Relaxed structures: P41212 SiO2(101) on I4/mcm TlInTe2(100)

3 cells of SiO2(101) on 2 of TlInTe2(100), with [10-1] along [010]; the film is strained by +0.9% and −2.7% in the plane and +0.2% along its normal. The learned potential PET-MAD placed the film on the substrate, for up to three pairs of terminations. DFT then relaxed up to 6 Å on each side of the interface, with the rest of the substrate held and the rest of the film rigid, and the same atoms of each slab alone.

The interface (24 In, 120 O, 60 Si, 48 Te and 24 Tl atoms), relaxed in r2SCAN+rVV10:
276
Lattice="0 8.5344 0 -14.4605 0 0 0 0 60.48" pbc="T T F"
Te -7.238 1.565 7.476
Te -0.007 1.565 7.476
Te -10.854 6.982 7.481
Te -3.624 6.982 7.481
In -12.659 0.013 8.947
In -9.043 0.005 8.945
In -5.429 0.013 8.947
In -1.813 0.005 8.945
Tl -12.654 4.28 9.2
Tl -9.036 4.254 9.197
Tl -5.423 4.28 9.2
Tl -1.806 4.254 9.197
Te -10.848 1.517 10.545
Te -3.618 1.517 10.545
Te -7.234 7.028 10.542
Te -0.004 7.028 10.542
Te -7.231 2.722 11.82
Te -0.001 2.722 11.82
Te -10.845 5.811 11.82
Te -3.615 5.811 11.82
Tl -12.653 0 13.35
Tl -9.038 0 13.35
Tl -5.423 0 13.35
Tl -1.808 0 13.35
In -12.653 4.267 13.35
In -9.038 4.267 13.35
In -5.423 4.267 13.35
In -1.808 4.267 13.35
Te -10.845 2.728 14.889
Te -3.615 2.728 14.889
Te -7.23 5.806 14.889
Te 0 5.806 14.889
Te -7.23 1.539 16.078
Te 0 1.539 16.078
Te -10.845 6.995 16.078
Te -3.615 6.995 16.078
In -12.653 0 17.617
In -9.038 0 17.617
In -5.423 0 17.617
In -1.808 0 17.617
Tl -12.653 4.267 17.617
Tl -9.038 4.267 17.617
Tl -5.423 4.267 17.617
Tl -1.808 4.267 17.617
Te -10.845 1.539 19.156
Te -3.615 1.539 19.156
Te -7.23 6.995 19.156
Te 0 6.995 19.156
Te -7.23 2.728 20.345
Te 0 2.728 20.345
Te -10.845 5.806 20.345
Te -3.615 5.806 20.345
Tl -12.653 0 21.884
Tl -9.038 0 21.884
Tl -5.423 0 21.884
Tl -1.808 0 21.884
In -12.653 4.267 21.884
In -9.038 4.267 21.884
In -5.423 4.267 21.884
In -1.808 4.267 21.884
Te -10.845 2.728 23.423
Te -3.615 2.728 23.423
Te -7.23 5.806 23.423
Te 0 5.806 23.423
Te -7.23 1.539 24.612
Te 0 1.539 24.612
Te -10.845 6.995 24.612
Te -3.615 6.995 24.612
In -12.653 0 26.151
In -9.038 0 26.151
In -5.423 0 26.151
In -1.808 0 26.151
Tl -12.653 4.267 26.151
Tl -9.038 4.267 26.151
Tl -5.423 4.267 26.151
Tl -1.808 4.267 26.151
Te -14.456 6.948 27.616
Te -10.866 1.538 27.699
Te -3.592 1.504 27.748
Te -7.232 7.042 27.669
Te -7.228 2.736 28.939
Te -11.069 5.735 28.889
Te -3.352 5.841 28.874
Te -0.027 2.672 29.294
In -5.618 4.787 30.044
In -8.954 4.548 30.231
Tl -12.643 8.499 30.494
Tl -1.689 8.454 30.638
In -12.582 4.222 30.707
In -1.981 4.167 30.674
Tl -9.143 0.475 30.98
Tl -5.364 0.467 31.203
Te -7.319 6.33 31.516
Te -4.307 3.464 32.22
Te -0.075 5.6 32.27
Te -10.338 3.395 32.417
O -2.658 0.871 32.54
O -12.362 1.03 32.566
O -7.383 1.04 32.616
Si -12.5 0.515 34.042
Si -2.833 0.453 34.047
Si -7.633 0.577 34.112
O -2.41 7.405 34.205
O -12.082 7.456 34.154
O -7.287 7.525 34.285
O -14.029 0.588 34.619
O -4.385 0.634 34.567
O -9.189 0.768 34.569
Si -4.497 4.447 34.56
Si -9.495 4.48 34.608
Si -14.241 4.643 34.631
O -7.944 4.914 34.651
O -12.68 4.937 34.866
O -2.998 4.925 34.884
O -5.505 5.668 34.862
O -0.126 3.149 35.056
O -10.287 5.793 35.1
Si -7.031 6.188 35.114
O -2.003 1.326 35.159
O -11.633 1.355 35.165
O -6.783 1.411 35.226
Si -11.824 6.285 35.205
Si -2.181 6.263 35.295
O -4.848 3.16 35.449
O -0.642 5.753 35.425
Si -0.455 1.601 35.487
Si -10.105 1.613 35.588
Si -5.225 1.579 35.571
O -9.755 3.212 35.566
O -7.311 6.609 36.651
O -12.176 6.78 36.694
O -2.626 6.822 36.724
O -9.847 1.161 37.118
O -4.979 1.168 37.11
O -0.189 1.342 37.064
O -12.117 4.649 38.224
O -7.304 4.637 38.239
O -2.466 4.652 38.222
Si -12.465 6.225 38.178
Si -7.641 6.209 38.172
Si -2.833 6.223 38.197
Si -14.28 1.645 38.607
Si -9.46 1.645 38.607
Si -4.64 1.645 38.607
O -14.01 6.462 38.575
O -9.19 6.462 38.575
O -4.369 6.462 38.575
O -12.739 2.107 38.698
O -7.919 2.107 38.698
O -3.098 2.107 38.698
O -10.328 2.916 39.094
O -5.508 2.916 39.094
O -0.688 2.916 39.094
Si -11.869 3.377 39.187
Si -7.049 3.377 39.187
Si -2.229 3.377 39.187
O -11.6 7.094 39.22
O -6.78 7.094 39.22
O -1.96 7.094 39.22
O -9.702 0.374 39.568
O -4.881 0.374 39.568
O -0.061 0.374 39.568
Si -10.057 7.335 39.619
Si -5.237 7.335 39.619
Si -0.417 7.335 39.619
O -12.227 3.819 40.694
O -7.407 3.819 40.694
O -2.587 3.819 40.694
O -9.816 6.808 41.122
O -4.996 6.808 41.122
O -0.176 6.808 41.122
O -12.111 1.721 42.248
O -7.291 1.721 42.248
O -2.471 1.721 42.248
Si -12.467 3.294 42.197
Si -7.647 3.294 42.197
Si -2.827 3.294 42.197
O -14.01 3.534 42.597
O -9.19 3.534 42.597
O -4.369 3.534 42.597
Si -14.28 7.252 42.629
Si -9.46 7.252 42.629
Si -4.64 7.252 42.629
O -12.739 7.714 42.72
O -7.919 7.714 42.72
O -3.098 7.714 42.72
O -10.328 8.523 43.116
O -5.508 8.523 43.116
O -0.688 8.523 43.116
Si -11.869 0.449 43.208
Si -7.049 0.449 43.208
Si -2.229 0.449 43.208
O -11.6 4.166 43.242
O -6.78 4.166 43.242
O -1.96 4.166 43.242
Si -10.057 4.407 43.641
Si -5.237 4.407 43.641
Si -0.417 4.407 43.641
O -9.702 5.98 43.59
O -4.881 5.98 43.59
O -0.061 5.98 43.59
O -12.227 0.891 44.716
O -7.407 0.891 44.716
O -2.587 0.891 44.716
O -9.816 3.88 45.144
O -4.996 3.88 45.144
O -0.176 3.88 45.144
Si -12.467 0.366 46.219
Si -7.647 0.366 46.219
Si -2.827 0.366 46.219
O -12.111 7.328 46.27
O -7.291 7.328 46.27
O -2.471 7.328 46.27
O -14.01 0.607 46.619
O -9.19 0.607 46.619
O -4.369 0.607 46.619
Si -14.28 4.324 46.651
Si -9.46 4.324 46.651
Si -4.64 4.324 46.651
O -12.739 4.787 46.742
O -7.919 4.787 46.742
O -3.098 4.787 46.742
O -10.328 5.595 47.138
O -5.508 5.595 47.138
O -0.688 5.595 47.138
Si -11.869 6.056 47.23
Si -7.049 6.056 47.23
Si -2.229 6.056 47.23
O -11.6 1.239 47.264
O -6.78 1.239 47.264
O -1.96 1.239 47.264
O -9.704 3.058 47.632
O -4.884 3.058 47.632
O -0.064 3.058 47.632
Si -10.057 1.479 47.657
Si -5.237 1.479 47.657
Si -0.417 1.479 47.657
O -12.242 6.466 48.727
O -7.422 6.466 48.727
O -2.602 6.466 48.727
O -9.833 1.008 49.19
O -5.012 1.008 49.19
O -0.192 1.008 49.19
Si -12.709 6.31 50.254
Si -7.888 6.31 50.254
Si -3.068 6.31 50.254
O -14.258 6.642 50.371
O -9.438 6.642 50.371
O -4.618 6.642 50.371
O -12.476 4.662 50.586
O -7.656 4.662 50.586
O -2.835 4.662 50.586
Si -14.441 1.425 50.722
Si -9.621 1.425 50.722
Si -4.801 1.425 50.722
O -12.901 1.985 50.901
O -8.08 1.985 50.901
O -3.26 1.985 50.901
Si -11.967 3.236 50.864
Si -7.146 3.236 50.864
Si -2.326 3.236 50.864
O -10.452 2.854 50.987
O -5.632 2.854 50.987
O -0.812 2.854 50.987
O -11.815 7.183 51.222
O -6.995 7.183 51.222
O -2.175 7.183 51.222
O -9.931 0.297 51.766
O -5.111 0.297 51.766
O -0.291 0.297 51.766
Si -10.247 7.167 51.751
Si -5.427 7.167 51.751
Si -0.606 7.167 51.751
O -9.923 6.33 52.996
O -5.103 6.33 52.996
O -0.283 6.33 52.996

The strained slab of P41212 SiO2(101) alone (120 O and 60 Si atoms), relaxed in r2SCAN+rVV10:
180
Lattice="0 8.5344 0 -14.4605 0 0 0 0 33.6" pbc="T T F"
O -12.345 1.545 6.934
O -7.525 1.545 6.934
O -2.705 1.545 6.934
O -12.424 7.438 7.96
O -7.604 7.438 7.96
O -2.784 7.438 7.96
Si -12.732 0.576 8.051
Si -7.912 0.576 8.05
Si -3.092 0.576 8.05
O -14.316 0.494 8.537
O -9.495 0.494 8.536
O -4.675 0.494 8.537
O -12.981 4.865 8.738
O -8.161 4.865 8.738
O -3.341 4.865 8.738
O -10.603 5.665 8.689
O -5.783 5.665 8.689
O -0.963 5.664 8.689
Si -9.66 4.423 8.772
Si -4.84 4.423 8.772
Si -0.02 4.423 8.772
Si -12.107 6.273 8.957
Si -7.287 6.273 8.957
Si -2.467 6.273 8.957
O -10.162 3.02 9.152
O -5.342 3.02 9.152
O -0.522 3.02 9.152
O -11.933 0.98 9.491
O -7.113 0.98 9.491
O -2.293 0.98 9.491
Si -10.392 1.376 9.494
Si -5.572 1.376 9.494
Si -0.752 1.376 9.494
O -12.226 6.667 10.515
O -7.406 6.667 10.515
O -2.586 6.667 10.515
O -9.85 1.244 11.007
O -5.03 1.244 11.007
O -0.21 1.244 11.007
O -12.108 4.656 12.104
O -7.288 4.656 12.104
O -2.468 4.656 12.104
Si -12.463 6.232 12.052
Si -7.642 6.232 12.052
Si -2.822 6.232 12.052
Si -14.278 1.654 12.489
Si -9.457 1.654 12.489
Si -4.637 1.654 12.489
O -14.007 6.471 12.457
O -9.187 6.471 12.457
O -4.367 6.471 12.457
O -12.736 2.116 12.58
O -7.916 2.116 12.58
O -3.096 2.116 12.58
O -10.326 2.925 12.976
O -5.506 2.925 12.976
O -0.685 2.925 12.976
Si -11.867 3.386 13.069
Si -7.047 3.386 13.069
Si -2.226 3.386 13.069
O -11.597 7.103 13.102
O -6.777 7.103 13.102
O -1.957 7.103 13.102
O -9.699 0.383 13.451
O -4.879 0.383 13.451
O -0.059 0.383 13.451
Si -10.055 7.343 13.501
Si -5.235 7.343 13.501
Si -0.414 7.343 13.501
O -12.225 3.828 14.576
O -7.405 3.828 14.576
O -2.584 3.828 14.576
O -9.814 6.817 15.004
O -4.994 6.817 15.004
O -0.174 6.817 15.004
O -12.108 1.73 16.13
O -7.288 1.73 16.13
O -2.468 1.73 16.13
Si -12.465 3.303 16.079
Si -7.645 3.303 16.079
Si -2.824 3.303 16.079
O -14.007 3.543 16.479
O -9.187 3.543 16.479
O -4.367 3.543 16.479
Si -14.278 7.261 16.512
Si -9.457 7.261 16.512
Si -4.637 7.261 16.512
O -12.736 7.723 16.602
O -7.916 7.723 16.602
O -3.096 7.723 16.602
O -10.326 8.532 16.998
O -5.506 8.532 16.998
O -0.685 8.532 16.998
Si -11.867 0.458 17.091
Si -7.047 0.458 17.091
Si -2.226 0.458 17.091
O -11.597 4.175 17.124
O -6.777 4.175 17.124
O -1.957 4.175 17.124
Si -10.055 4.416 17.523
Si -5.235 4.416 17.523
Si -0.414 4.416 17.523
O -9.699 5.989 17.473
O -4.879 5.989 17.473
O -0.059 5.989 17.473
O -12.225 0.9 18.598
O -7.405 0.9 18.598
O -2.584 0.9 18.598
O -9.814 3.889 19.026
O -4.994 3.889 19.026
O -0.174 3.889 19.026
Si -12.465 0.375 20.101
Si -7.645 0.375 20.101
Si -2.824 0.375 20.101
O -12.108 7.337 20.152
O -7.288 7.337 20.152
O -2.468 7.337 20.152
O -14.007 0.615 20.501
O -9.187 0.615 20.501
O -4.367 0.615 20.501
Si -14.278 4.333 20.533
Si -9.457 4.333 20.533
Si -4.637 4.333 20.533
O -12.736 4.795 20.624
O -7.916 4.795 20.624
O -3.096 4.795 20.624
O -10.326 5.604 21.02
O -5.506 5.604 21.02
O -0.685 5.604 21.02
O -11.597 1.248 21.146
O -6.777 1.248 21.146
O -1.957 1.248 21.146
Si -11.867 6.065 21.113
Si -7.047 6.065 21.113
Si -2.226 6.065 21.113
Si -10.054 1.488 21.539
Si -5.234 1.488 21.539
Si -0.414 1.488 21.539
O -9.702 3.067 21.514
O -4.881 3.067 21.514
O -0.061 3.067 21.514
O -12.24 6.475 22.609
O -7.42 6.475 22.609
O -2.6 6.475 22.609
O -9.83 1.017 23.072
O -5.01 1.017 23.072
O -0.19 1.017 23.072
Si -12.706 6.319 24.136
Si -7.886 6.319 24.136
Si -3.066 6.319 24.136
O -14.256 6.651 24.253
O -9.436 6.651 24.253
O -4.615 6.651 24.253
O -12.473 4.671 24.469
O -7.653 4.671 24.469
O -2.833 4.671 24.469
Si -14.438 1.434 24.605
Si -9.618 1.434 24.605
Si -4.798 1.434 24.605
Si -11.964 3.245 24.746
Si -7.144 3.245 24.746
Si -2.324 3.245 24.746
O -12.898 1.994 24.784
O -8.078 1.994 24.784
O -3.258 1.994 24.784
O -10.449 2.863 24.869
O -5.629 2.863 24.869
O -0.809 2.863 24.869
O -11.813 7.192 25.104
O -6.993 7.192 25.104
O -2.173 7.192 25.104
O -9.928 0.306 25.649
O -5.108 0.306 25.649
O -0.288 0.306 25.649
Si -10.244 7.176 25.633
Si -5.424 7.176 25.633
Si -0.604 7.176 25.633
O -9.921 6.339 26.878
O -5.101 6.339 26.878
O -0.281 6.339 26.878
